Relaxed structures: Cmcm TiSi2(021) on R-3c InF3(10-14)

3 cells of TiSi2(021) on 2 of InF3(10-14), with [3-12] along [3-2-1-1]; the film is strained by +0.5% and −3.8% in the plane and +1.5% along its normal. The learned potential PET-MAD placed the film on the substrate, for up to three pairs of terminations. DFT then relaxed up to 6 Å on each side of the interface, with the rest of the substrate held and the rest of the film rigid, and the same atoms of each slab alone.

The interface (84 F, 28 In, 48 Si and 24 Ti atoms), relaxed in r2SCAN+rVV10:
184
Lattice="5.0827 7.6715 0 -5.0827 7.6715 0 0 0 46.08" pbc="T T F"
F 1.116 3.408 6.63
F 1.116 11.08 6.63
F -1.129 7.295 6.668
F 3.954 7.295 6.668
In 0.065 2.79 8.135
In -0.064 6.635 8.146
In 0.065 10.462 8.135
In -0.064 14.307 8.146
F -0.81 4.696 8.239
F -0.81 12.367 8.239
F -4.255 8.529 8.264
F 0.828 8.529 8.264
F -3.433 5.92 9.052
F 1.65 5.92 9.052
F -1.642 9.755 9.053
F 3.441 9.755 9.053
F 0.933 3.143 9.989
F -0.924 6.971 10.004
F 4.158 6.971 10.004
F 0.933 10.815 9.989
F -1.752 4.262 10.975
In -2.569 6.166 10.96
In 2.513 6.166 10.96
F -3.332 8.097 10.981
F 1.75 8.097 10.981
In -2.516 10.002 10.958
In 2.567 10.002 10.958
F -1.752 11.933 10.975
F -0.838 1.588 11.902
F 0.838 5.421 11.902
F -0.838 9.259 11.902
F 0.838 13.093 11.902
F 1.673 2.641 12.816
F -1.673 6.476 12.816
F 3.409 6.476 12.816
F 1.673 10.312 12.816
In 0 1.873 13.784
F -0.806 3.791 13.784
In 0 5.709 13.784
F -4.277 7.627 13.784
F 0.805 7.627 13.784
In 0 9.544 13.784
F -0.805 11.462 13.784
In 0 13.38 13.784
F 1.673 4.941 14.752
F -1.673 8.777 14.752
F 3.409 8.777 14.752
F 1.673 12.612 14.752
F 0.868 2.172 15.65
F -0.868 6.008 15.65
F 0.868 9.844 15.65
F -0.868 13.68 15.65
F -1.736 3.323 16.618
In -2.541 5.24 16.618
In 2.541 5.24 16.618
F -3.347 7.158 16.618
F 1.736 7.158 16.618
In -2.541 9.076 16.618
In 2.541 9.076 16.618
F -1.736 10.994 16.618
F 0.868 4.473 17.587
F -0.868 8.308 17.587
F 4.215 8.308 17.587
F 0.868 12.144 17.587
F -1.673 5.54 18.485
F 3.409 5.54 18.485
F -3.409 9.376 18.485
F 1.673 9.376 18.485
In 0 0.936 19.453
F -0.805 2.854 19.453
In 0 4.772 19.453
F -4.277 6.69 19.453
F 0.806 6.69 19.453
In 0 8.608 19.453
F -0.805 10.526 19.453
In 0 12.444 19.453
F 1.673 4.004 20.421
F -1.673 7.84 20.421
F 3.409 7.84 20.421
F 1.673 11.676 20.421
F -0.92 5.04 21.314
F -4.182 8.878 21.31
F 0.8 8.907 21.335
F -0.865 12.694 21.331
F 1.736 6.23 22.178
In -2.452 8.183 22.247
In 2.503 8.154 22.241
F -1.687 10.107 22.239
F 3.245 10.084 22.181
In 2.505 4.314 22.304
In -2.589 4.323 22.365
F -3.302 6.273 22.399
F 4.217 7.335 23.103
F -0.845 7.422 23.314
F 0.949 3.426 23.367
F 0.951 11.315 23.637
F 1.723 8.443 24.123
F -3.281 8.63 24.062
F -1.582 4.599 24.188
F -1.713 12.263 24.174
F -0.962 1.963 24.738
F 0.889 5.672 24.745
In 0.097 0.182 24.828
In 0.107 7.585 25.137
In 0.054 3.775 25.242
F -0.707 9.55 25.235
F 0.673 13.575 25.165
In -0.172 11.592 25.39
F -2.252 7.041 25.964
F 3.543 7.039 25.966
F 0.814 1.437 26.422
F 2.249 11.165 26.618
Si -2.563 7.239 27.589
Si 0.681 7.295 27.632
Si 3.826 7.277 27.651
Si 0.578 4.173 27.838
Si -1.002 11.809 27.914
Si -2.729 4.21 28.115
Ti 0.646 1.25 28.46
Ti -1.037 9.024 28.692
Ti 2.324 9.041 28.75
Ti 0.63 13.575 29.009
Ti -1.022 5.821 29.102
Ti 2.316 5.804 29.06
Si -2.785 10.844 29.265
Si -0.995 3.161 29.39
Si 0.623 10.904 29.469
Si -2.757 7.672 29.974
Si 0.642 7.668 29.988
Si 4.042 7.679 30.008
Si -2.763 5.461 30.83
Si 0.657 5.456 30.849
Si -1.046 13.124 30.826
Si 0.663 2.255 31.078
Si -1.073 9.957 31.106
Si 2.348 9.955 31.148
Ti -4.434 7.368 31.88
Ti -1.055 7.381 31.857
Ti 2.339 7.383 31.869
Ti -1.039 4.042 32.084
Ti 2.334 4.04 32.09
Ti 0.639 11.72 32.106
Si -2.746 9.164 32.749
Si 0.636 9.171 32.747
Si 4.044 9.166 32.751
Si -2.744 5.984 33.142
Si 0.644 5.984 33.142
Si -1.05 13.655 33.142
Si 0.644 3.773 34.01
Si -1.05 11.444 34.01
Si 2.338 11.444 34.01
Si -4.438 8.285 34.369
Si -1.05 8.285 34.369
Si 2.339 8.285 34.369
Ti -1.05 5.722 35.004
Ti 2.338 5.722 35.004
Ti 0.644 13.393 35.004
Ti -1.051 2.379 35.267
Ti -2.745 10.051 35.267
Ti 0.643 10.051 35.267
Si -2.742 7.494 35.954
Si 0.646 7.494 35.954
Si 4.035 7.494 35.954
Si -2.746 4.399 36.34
Si 0.642 4.399 36.34
Si -1.052 12.07 36.34
Si 0.643 2.189 37.173
Si -1.051 9.861 37.173
Si 2.337 9.861 37.173
Si -1.049 6.605 37.583
Si 2.339 6.605 37.583
Si 0.645 14.276 37.583
Ti -1.051 4.035 38.204
Ti 2.338 4.035 38.204
Ti 0.644 11.707 38.204
Ti -2.746 8.412 38.413
Ti 0.643 8.412 38.413
Ti 4.031 8.412 38.413
Si -2.744 5.915 39.167
Si 0.645 5.915 39.167
Si -1.049 13.587 39.167
Si 0.642 2.399 39.49
Si -1.052 10.071 39.49
Si 2.336 10.071 39.49

The strained slab of Cmcm TiSi2(021) alone (48 Si and 24 Ti atoms), relaxed in r2SCAN+rVV10:
72
Lattice="5.0827 7.6715 0 -5.0827 7.6715 0 0 0 25.6" pbc="T T F"
Si -2.729 7.398 6.865
Si 0.66 7.398 6.865
Si 4.048 7.398 6.865
Si 0.66 3.906 7.127
Si -1.034 11.577 7.127
Si 2.354 11.577 7.127
Ti 0.66 1.407 7.933
Ti -1.034 9.079 7.933
Ti 2.354 9.079 7.933
Ti -1.035 5.81 8.164
Ti 2.354 5.81 8.164
Ti 0.66 13.481 8.164
Si -1.034 3.228 8.753
Si -2.729 10.9 8.753
Si 0.66 10.9 8.753
Si -2.729 7.615 9.182
Si 0.66 7.615 9.182
Si 4.048 7.615 9.182
Si -2.729 5.414 10.02
Si 0.66 5.414 10.02
Si -1.035 13.085 10.02
Si 0.66 2.317 10.379
Si -1.035 9.989 10.379
Si 2.354 9.989 10.379
Ti -4.423 7.406 11.076
Ti -1.035 7.406 11.076
Ti 2.354 7.406 11.076
Ti -1.035 4.079 11.366
Ti 2.354 4.079 11.366
Ti 0.66 11.751 11.366
Si -2.729 9.188 11.992
Si 0.66 9.188 11.992
Si 4.048 9.188 11.992
Si -2.729 6.013 12.369
Si 0.66 6.013 12.369
Si -1.035 13.684 12.369
Si 0.659 3.802 13.236
Si -1.035 11.474 13.236
Si 2.354 11.474 13.236
Si -4.423 8.314 13.595
Si -1.034 8.314 13.595
Si 2.354 8.314 13.595
Ti -1.035 5.751 14.23
Ti 2.354 5.751 14.23
Ti 0.66 13.422 14.23
Ti -1.036 2.408 14.493
Ti -2.73 10.08 14.493
Ti 0.659 10.08 14.493
Si -2.727 7.523 15.18
Si 0.662 7.523 15.18
Si 4.05 7.523 15.18
Si -2.731 4.428 15.566
Si 0.658 4.428 15.566
Si -1.037 12.099 15.566
Si 0.658 2.218 16.4
Si -1.036 9.89 16.4
Si 2.353 9.89 16.4
Si -1.034 6.634 16.809
Si 2.355 6.634 16.809
Si 0.66 14.306 16.809
Ti -1.035 4.064 17.43
Ti 2.353 4.064 17.43
Ti 0.659 11.736 17.43
Ti -2.73 8.441 17.64
Ti 0.658 8.441 17.64
Ti 4.047 8.441 17.64
Si -2.728 5.944 18.394
Si 0.66 5.944 18.394
Si -1.034 13.616 18.394
Si 0.658 2.428 18.717
Si -1.037 10.1 18.717
Si 2.352 10.1 18.717
